Relaxed crystal structures

MgZn4O5 (Imm2), relaxed in r2SCAN:
{"group": "Imm2", "cell": {"a": 3.226, "b": 16.1, "c": 4.542}, "sites": [["Mg", "2a", 0, 0, 0], ["Zn", "4d", 0, 0.2, -0.0065], ["Zn", "4d", 0, 0.4001, -0.0033], ["O", "2b", 0, 0.5, 0.7441], ["O", "4d", 0, 0.3002, 0.7447], ["O", "4d", 0, 0.0992, 0.7475]]}

Zn4BeO5 (I-4), relaxed in r2SCAN:
{"group": "I-4", "cell": {"a": 6.921, "c": 4.417}, "sites": [["Be", "2a", 0, 0, 0], ["Zn", "8g", 0.2082, 0.3951, 0.0007], ["O", "2d", 0, 0.5, 0.75], ["O", "8g", 0.0841, 0.1785, 0.2162]]}

Zn4BeO5 (Imm2), relaxed in r2SCAN:
{"group": "Imm2", "cell": {"a": 3.077, "b": 15.667, "c": 4.417}, "sites": [["Be", "2a", 0, 0, 0], ["Zn", "4d", 0, 0.1943, 0.0129], ["Zn", "4d", 0, 0.4082, 0.0111], ["O", "2b", 0, 0.5, 0.7029], ["O", "4d", 0, 0.301, 0.786], ["O", "4d", 0, 0.0859, 0.7892]]}

CdZn4O5 (I-4), relaxed in r2SCAN:
{"group": "I-4", "cell": {"a": 7.333, "c": 4.673}, "sites": [["Cd", "2a", 0, 0, 0], ["Zn", "8g", 0.1946, 0.4018, 0.0007], ["O", "2d", 0, 0.5, 0.75], ["O", "8g", 0.1106, 0.2148, 0.2751]]}

Zn4BeO5 (P21), relaxed in r2SCAN:
{"group": "P2_1", "cell": {"a": 5.395, "b": 5.032, "c": 8.267, "beta": 109.32}, "sites": [["Be", "2a", 0.7264, 0, 0.7991], ["Zn", "2a", 0.9434, -0.001, 0.1863], ["Zn", "2a", 0.1352, -0.0027, 0.6109], ["Zn", "2a", 0.3302, -0.0016, 0.0017], ["Zn", "2a", 0.529, -0.0016, 0.4027], ["O", "2a", 0.7227, 0.3282, 0.7984], ["O", "2a", 0.979, 0.3908, 0.1953], ["O", "2a", 0.1271, 0.3897, 0.6059], ["O", "2a", 0.3352, 0.3907, 0.0275], ["O", "2a", 0.5053, 0.3899, 0.3758]]}
